Relaxed structures from a DFT study of one Cs atom on free-standing monolayer 1H-TaS2 with two S vacancies, one in each face and as close as they can be

They can include metastable forms and reference structures, such as a clean host or a free molecule. Learned potentials proposed many of the starting structures, and made any amorphous part.

A slab (CsS30Ta16), relaxed in rev-vdW-DF2:
47
Lattice="13.3021 0 0 -6.6511 11.52 0 0 0 17" pbc="T T F"
S 3.277 0.036 5.915
S 10.02 0.012 5.885
S 1.656 2.833 5.924
S 11.65 2.836 5.885
S 0.013 5.747 5.918
S 3.325 5.761 5.937
S 1.68 8.635 5.918
S 5.025 8.67 5.923
S 8.259 8.665 5.914
S 6.646 0.013 5.964
S 4.977 2.885 5.953
S 8.305 2.885 5.984
S 6.641 5.768 5.953
S 9.963 5.759 5.964
S -1.679 8.649 5.956
Ta 1.622 0.933 7.434
Ta 11.598 0.984 7.431
Ta 6.654 9.648 7.434
Ta 8.366 0.935 7.507
Ta 4.981 0.972 7.504
Ta -0.017 3.818 7.479
Ta 10.025 3.807 7.507
Ta 3.321 3.859 7.505
Ta 6.628 3.853 7.526
Ta -1.622 6.689 7.499
Ta 1.65 6.728 7.501
Ta 4.969 6.716 7.505
Ta 8.3 6.721 7.504
Ta -3.376 9.629 7.473
Ta 0.048 9.58 7.499
Ta 3.336 9.626 7.479
S 3.218 0.024 9.044
S 1.623 2.787 9.037
S -1.695 8.659 9.035
S 5.049 8.722 9.038
S 8.239 8.722 9.044
S 6.645 0.005 9.053
S 10.079 0.004 9.072
S 11.687 2.79 9.072
S 4.96 2.874 9.077
S 8.321 2.876 9.051
S 0.012 5.732 9.076
S 3.319 5.764 9.078
S 6.642 5.788 9.077
S 9.969 5.763 9.053
S 1.693 8.644 9.077
Cs 13.291 0.005 11.115
